Relaxed surfaces of CsMg4P3 (P4/mmm)

Miller indices refer to the conventional cell with roughly a = 4.4 Å, c = 10.6 Å. A slab's termination, or an adsorbate's site, needn't be the most stable one. Unless it was free, the lattice is the bulk crystal's, which may come from another functional.

A (001) slab (2 Cs, 8 Mg and 6 P atoms), relaxed in r2SCAN:
16
Lattice="6.1831 0 0 0 6.1831 0 0 0 26.9523" pbc="T T F"
Cs 0 0 8.617
P 3.092 0 10.606
P 0 3.092 10.606
Mg 1.564 1.564 11.85
Mg 4.619 1.564 11.85
Mg 1.564 4.619 11.85
Mg 4.619 4.619 11.85
P 0 0 13.457
P 3.092 3.092 13.496
Mg 1.527 1.527 15.102
Mg 4.656 1.527 15.102
Mg 1.527 4.656 15.102
Mg 4.656 4.656 15.102
P 3.092 0 16.347
P 0 3.092 16.347
Cs 3.092 3.092 18.335

A (001) slab (1 Cs, 4 Mg and 3 P atoms), relaxed in r2SCAN with the first 4 atoms held:
8
Lattice="4.3721 0 0 0 4.3721 0 0 0 24.5404" pbc="T T F"
P 2.186 2.186 10.602
Mg 2.186 0 11.849
Mg 0 2.186 11.849
P 0 0 13.476
Cs 0 0 8.637
Mg 2.186 0 15.208
Mg 0 2.186 15.208
P 2.186 2.186 16.293
